Relaxed surfaces of HfAlCu2 (Fm-3m)

Miller indices refer to the conventional cell with roughly a = 6.1 Å. A slab's termination, or an adsorbate's site, needn't be the most stable one. Unless it was free, the lattice is the bulk crystal's, which may come from another functional.

A (110) slab (7 Al, 14 Cu and 7 Hf atoms), relaxed in PBEsol:
28
Lattice="4.3396 0 0 0 6.1372 0 0 0 28.0189" pbc="T T F"
Hf 0 0 7.486
Cu 2.17 1.526 7.539
Al 0 3.069 7.501
Cu 2.17 4.611 7.539
Cu 0 1.507 9.642
Cu 0 4.63 9.642
Al 2.17 0 9.654
Hf 2.17 3.069 9.689
Hf 0 0 11.836
Cu 2.17 1.53 11.847
Al 0 3.069 11.824
Cu 2.17 4.607 11.847
Al 2.17 0 14.009
Cu 0 1.54 14.009
Hf 2.17 3.069 14.009
Cu 0 4.597 14.009
Hf 0 0 16.183
Cu 2.17 1.53 16.172
Al 0 3.069 16.195
Cu 2.17 4.607 16.172
Hf 2.17 3.069 18.329
Al 2.17 0 18.365
Cu 0 1.507 18.377
Cu 0 4.63 18.377
Hf 0 0 20.533
Cu 2.17 1.526 20.48
Al 0 3.069 20.518
Cu 2.17 4.611 20.48

A (111) slab (4 Al, 8 Cu and 4 Hf atoms), relaxed in PBEsol with the first 6 atoms held:
16
Lattice="4.3396 0 0 -2.1698 3.7582 0 0 0 28.2873" pbc="T T F"
Cu 2.17 1.253 11.929
Al 0 0 12.815
Cu 0 2.505 13.701
Hf 2.17 1.253 14.587
Cu 0 0 15.472
Al 0 2.505 16.358
Hf 0 0 7.667
Cu 0 2.505 8.3
Al 2.17 1.253 9.227
Cu 0 0 10.235
Hf 0 2.505 11.027
Cu 2.17 1.253 17.198
Hf 0 0 18.167
Cu 0 2.505 19.644
Al 2.17 1.253 19.807
Cu 0 0 20.599

A (331) slab (16 Al, 32 Cu and 16 Hf atoms), relaxed in PBEsol:
64
Lattice="4.3396 0 0 0 18.916 0 0 0 26.2637" pbc="T T F"
Hf 0 18.863 7.774
Cu 2.17 17.373 7.889
Cu 0 7.784 7.996
Al 0 15.936 8.21
Al 2.17 6.402 8.353
Cu 0 5.077 8.642
Cu 2.17 14.489 8.553
Hf 2.17 3.532 8.931
Hf 0 12.989 8.863
Cu 2.17 11.477 9.135
Cu 0 2.149 9.187
Cu 2.17 8.763 9.155
Al 0 10.016 9.448
Al 2.17 0.55 9.604
Cu 0 17.836 10.109
Hf 0 7.164 10.373
Hf 2.17 16.424 10.364
Cu 0 14.92 10.638
Cu 2.17 5.515 10.765
Al 2.17 13.403 10.949
Al 0 4.076 11.035
Cu 0 11.913 11.311
Cu 2.17 2.607 11.398
Hf 2.17 10.334 11.516
Hf 0 1.025 11.661
Cu 2.17 18.427 12.114
Cu 0 8.969 12.249
Al 2.17 7.451 12.488
Al 0 16.893 12.486
Cu 2.17 15.398 12.829
Cu 0 6.058 12.88
Hf 0 13.888 13.055
Hf 2.17 4.531 13.209
Cu 0 3.02 13.434
Cu 2.17 12.36 13.384
Al 2.17 1.525 13.778
Al 0 10.967 13.775
Cu 2.17 9.449 14.015
Cu 0 18.907 14.15
Hf 2.17 17.393 14.603
Hf 0 8.084 14.748
Cu 0 15.812 14.865
Cu 2.17 6.505 14.953
Al 2.17 14.342 15.229
Al 0 5.015 15.315
Cu 0 12.903 15.498
Cu 2.17 3.498 15.625
Hf 0 1.994 15.9
Hf 2.17 11.255 15.891
Cu 2.17 0.582 16.155
Al 0 17.868 16.66
Al 2.17 8.403 16.815
Cu 0 6.942 17.129
Cu 0 9.656 17.109
Cu 2.17 16.269 17.077
Hf 0 14.886 17.332
Hf 2.17 5.429 17.4
Cu 2.17 13.341 17.622
Cu 0 3.929 17.711
Al 0 12.016 17.911
Al 2.17 2.482 18.053
Cu 2.17 10.634 18.268
Cu 0 1.045 18.375
Hf 2.17 18.471 18.49

A (100) slab (5 Al, 10 Cu and 5 Hf atoms), relaxed in PBEsol with the first 8 atoms held:
20
Lattice="4.3396 0 0 0 4.3396 0 0 0 28.8086" pbc="T T F"
Hf 0 0 12.103
Al 2.17 2.17 12.103
Cu 2.17 0 13.637
Cu 0 2.17 13.637
Al 0 0 15.171
Hf 2.17 2.17 15.171
Cu 2.17 0 16.706
Cu 0 2.17 16.706
Cu 2.17 0 7.563
Cu 0 2.17 7.563
Al 0 0 8.958
Hf 2.17 2.17 9.074
Cu 2.17 0 10.607
Cu 0 2.17 10.607
Hf 0 0 18.215
Al 2.17 2.17 18.261
Cu 2.17 0 19.822
Cu 0 2.17 19.822
Al 0 0 21.311
Hf 2.17 2.17 21.32

A (211) slab (9 Al, 18 Cu and 9 Hf atoms), relaxed in PBEsol:
36
Lattice="4.3396 0 0 0 10.6299 0 0 0 25.0219" pbc="T T F"
Cu 0 2.676 7.599
Al 0 5.324 7.583
Hf 0 10.594 7.727
Cu 0 7.93 7.759
Cu 2.17 4.133 8.083
Cu 2.17 9.42 8.561
Al 2.17 1.694 8.685
Hf 2.17 6.793 8.718
Hf 0 3.598 9.939
Al 0 8.83 10.045
Cu 0 0.98 10.101
Cu 0 6.216 10.121
Cu 2.17 7.898 11.195
Hf 2.17 10.589 11.154
Cu 2.17 2.65 11.273
Al 2.17 5.268 11.311
Al 0 1.772 12.511
Cu 0 4.398 12.505
Hf 0 7.087 12.511
Cu 0 9.775 12.517
Cu 2.17 0.893 13.749
Al 2.17 8.905 13.711
Cu 2.17 6.275 13.827
Hf 2.17 3.584 13.868
Cu 0 2.563 14.921
Cu 0 7.958 14.901
Al 0 5.344 14.977
Hf 0 10.575 15.083
Al 2.17 1.849 16.337
Hf 2.17 7.38 16.304
Cu 2.17 4.753 16.461
Cu 2.17 10.04 16.939
Hf 0 3.579 17.295
Cu 0 6.243 17.263
Cu 0 0.867 17.422
Al 0 8.849 17.439

A (221) slab (10 Al, 20 Cu and 10 Hf atoms), relaxed in PBEsol:
40
Lattice="4.3396 0 0 0 13.0189 0 0 0 25.2286" pbc="T T F"
Cu 2.17 4.146 7.705
Al 0 2.804 8.225
Hf 2.17 9.392 8.183
Cu 0 7.894 8.401
Cu 2.17 1.51 8.582
Cu 0 5.244 8.761
Al 2.17 6.513 8.923
Hf 0 0.037 9.098
Cu 2.17 11.706 9.359
Al 0 10.137 9.949
Hf 2.17 3.752 10.122
Cu 2.17 8.573 10.634
Cu 0 2.177 10.75
Hf 0 7.113 10.909
Al 2.17 0.787 11.118
Cu 2.17 5.824 11.734
Cu 0 12.412 11.668
Hf 2.17 10.85 11.913
Al 0 4.334 12.127
Cu 0 9.359 12.487
Cu 2.17 2.937 12.742
Al 2.17 7.962 13.102
Hf 0 1.445 13.316
Cu 0 6.472 13.495
Cu 2.17 12.902 13.561
Al 0 11.509 14.111
Hf 2.17 5.183 14.32
Cu 2.17 10.119 14.478
Cu 0 3.723 14.594
Hf 0 8.544 15.107
Al 2.17 2.158 15.28
Cu 0 0.59 15.87
Hf 2.17 12.258 16.13
Al 0 5.782 16.306
Cu 2.17 7.052 16.468
Cu 0 10.786 16.647
Cu 2.17 4.401 16.828
Hf 0 2.904 17.046
Al 2.17 9.492 17.004
Cu 0 8.15 17.524
